Relaxed structures: Fm-3m LaTe(100) on Pnma NiSi(001)

5 cells of LaTe(100) on 6 of NiSi(001), with [031] along [010]; the film is strained by −0.1% and −2.3% in the plane and +0.5% along its normal. The learned potential PET-MAD placed the film on the substrate, for up to three pairs of terminations. DFT then relaxed up to 6 Å on each side of the interface, with the rest of the substrate held and the rest of the film rigid, and the same atoms of each slab alone.

The interface (20 La, 60 Ni, 60 Si and 20 Te atoms), relaxed in r2SCAN+rVV10:
160
Lattice="9.9855 0 0 0 10.218 0 0 0 38.4" pbc="T T F"
Si 2.498 0.936 6.549
Si 5.826 0.936 6.549
Si 9.155 0.936 6.549
Si 2.498 6.045 6.549
Si 5.826 6.045 6.549
Si 9.155 6.045 6.549
Ni 0.832 2.421 6.966
Ni 4.16 2.421 6.966
Ni 7.489 2.421 6.966
Ni 0.832 7.53 6.966
Ni 4.16 7.53 6.966
Ni 7.489 7.53 6.966
Ni 0.833 5.022 7.628
Ni 4.161 5.022 7.628
Ni 7.49 5.022 7.628
Ni 0.833 10.131 7.628
Ni 4.161 10.131 7.628
Ni 7.49 10.131 7.628
Si 2.496 3.463 8.103
Si 5.825 3.463 8.103
Si 9.153 3.463 8.103
Si 2.496 8.572 8.103
Si 5.825 8.572 8.103
Si 9.153 8.572 8.103
Si 0.832 1.612 9.121
Si 4.161 1.612 9.121
Si 7.489 1.612 9.121
Si 0.832 6.721 9.121
Si 4.161 6.721 9.121
Si 7.489 6.721 9.121
Ni 2.496 0.024 9.676
Ni 5.825 0.024 9.676
Ni 9.153 0.024 9.676
Ni 2.496 5.133 9.676
Ni 5.825 5.133 9.676
Ni 9.153 5.133 9.676
Ni 2.496 2.599 10.336
Ni 5.825 2.599 10.336
Ni 9.153 2.599 10.336
Ni 2.496 7.708 10.336
Ni 5.825 7.708 10.336
Ni 9.153 7.708 10.336
Si 0.833 4.193 10.933
Si 4.161 4.193 10.933
Si 7.49 4.193 10.933
Si 0.833 9.302 10.933
Si 4.161 9.302 10.933
Si 7.49 9.302 10.933
Si 2.496 0.914 11.848
Si 5.825 0.914 11.848
Si 9.153 0.914 11.848
Si 2.496 6.023 11.848
Si 5.825 6.023 11.848
Si 9.153 6.023 11.848
Ni 0.832 2.513 12.436
Ni 4.161 2.513 12.436
Ni 7.489 2.513 12.436
Ni 0.832 7.622 12.436
Ni 4.161 7.622 12.436
Ni 7.489 7.622 12.436
Ni 0.832 5.068 13.119
Ni 4.161 5.068 13.119
Ni 7.489 5.068 13.119
Ni 0.832 10.177 13.119
Ni 4.161 10.177 13.119
Ni 7.489 10.177 13.119
Si 2.496 3.469 13.707
Si 5.825 3.469 13.707
Si 9.153 3.469 13.707
Si 2.496 8.578 13.707
Si 5.825 8.578 13.707
Si 9.153 8.578 13.707
Si 0.842 1.64 14.639
Si 7.472 1.619 14.627
Si 4.159 6.741 14.624
Si 7.487 6.753 14.637
Si 4.16 1.652 14.675
Si 0.835 6.724 14.683
Ni 9.172 0.032 15.169
Ni 2.518 5.143 15.227
Ni 5.852 5.134 15.211
Ni 9.096 5.152 15.225
Ni 2.529 0.033 15.253
Ni 5.781 0.041 15.252
Ni 9.126 2.611 15.845
Ni 5.799 7.726 15.842
Ni 5.88 2.533 15.937
Ni 2.444 2.615 15.948
Ni 2.548 7.674 15.917
Ni 9.129 7.666 15.91
Si 0.764 4.21 16.422
Si 7.478 9.306 16.45
Si 4.21 4.144 16.454
Si 0.851 9.24 16.472
Si 7.501 4.161 16.58
Si 4.166 9.326 16.581
Si 9.22 0.871 17.303
Si 5.8 6.02 17.356
Si 2.304 0.981 17.565
Si 2.69 6.142 17.634
Si 5.937 0.931 17.69
Si 8.982 6.138 17.664
Ni 4.19 2.377 17.871
Ni 0.864 7.554 17.947
Ni 7.24 7.674 17.961
Ni 7.775 2.481 18.124
Ni 0.489 2.575 18.06
Ni 4.438 7.681 18.081
Si 2.454 3.623 18.333
Ni 0.845 5.101 18.514
Ni 0.701 10.046 18.623
Ni 7.766 10.109 18.61
Ni 4.394 4.914 18.673
Ni 7.202 4.987 18.709
Ni 3.975 10.161 18.686
Si 5.837 3.143 19.126
Si 9.087 8.358 19.113
Si 2.545 8.459 19.204
Si 9.084 3.984 19.337
Si 5.917 9.113 19.299
La 2.745 1.951 20.736
La 0.503 6.429 21.011
La 8.413 0.171 21.357
La 4.386 8.289 21.597
La 6.652 4.202 21.695
Te 3.507 5.122 21.879
Te 9.753 3.159 22.06
Te 7.495 7.3 22.124
Te 1.406 9.477 22.131
Te 5.487 1.154 22.203
Te 8.49 0.165 25.204
Te 6.509 4.237 25.2
La 3.497 5.225 25.175
Te 0.519 6.281 25.189
Te 4.49 8.3 25.189
La 5.49 1.165 25.3
Te 2.504 2.184 25.253
La 9.514 3.223 25.262
La 7.508 7.313 25.264
La 1.494 9.352 25.273
Te 5.505 1.164 28.431
Te 9.499 3.207 28.431
Te 3.508 5.251 28.431
Te 7.502 7.295 28.431
Te 1.51 9.338 28.431
La 8.502 0.141 28.608
La 2.51 2.185 28.608
La 6.505 4.229 28.608
La 0.513 6.272 28.608
La 4.508 8.316 28.608
La 5.51 1.169 31.519
La 9.504 3.212 31.519
La 3.513 5.256 31.519
La 7.507 7.3 31.519
La 1.516 9.343 31.519
Te 8.505 0.146 31.956
Te 2.514 2.19 31.956
Te 6.508 4.234 31.956
Te 0.517 6.277 31.956
Te 4.511 8.321 31.956

The strained slab of Fm-3m LaTe(100) alone (20 La and 20 Te atoms), relaxed in r2SCAN+rVV10:
40
Lattice="9.9855 0 0 0 10.218 0 0 0 24" pbc="T T F"
Te 5.515 1.187 6.883
Te 9.509 3.23 6.883
Te 3.518 5.274 6.883
Te 7.512 7.317 6.883
Te 1.521 9.361 6.883
La 8.511 0.165 7.359
La 2.519 2.208 7.359
La 6.514 4.252 7.359
La 0.522 6.295 7.359
La 4.517 8.339 7.359
La 5.513 1.185 10.213
La 9.508 3.229 10.213
La 3.516 5.272 10.213
La 7.511 7.316 10.213
La 1.519 9.359 10.213
Te 8.509 0.163 10.496
Te 2.518 2.207 10.496
Te 6.512 4.25 10.496
Te 0.521 6.294 10.496
Te 4.515 8.337 10.496
Te 5.511 1.187 13.539
Te 9.505 3.23 13.539
Te 3.514 5.274 13.539
Te 7.508 7.318 13.539
Te 1.517 9.361 13.539
La 8.508 0.165 13.717
La 2.517 2.208 13.717
La 6.511 4.252 13.717
La 0.52 6.295 13.717
La 4.514 8.339 13.717
La 5.516 1.192 16.627
La 9.511 3.236 16.627
La 3.519 5.279 16.627
La 7.513 7.323 16.627
La 1.522 9.366 16.627
Te 8.512 0.17 17.064
Te 2.521 2.213 17.064
Te 6.515 4.257 17.064
Te 0.523 6.3 17.064
Te 4.518 8.344 17.064
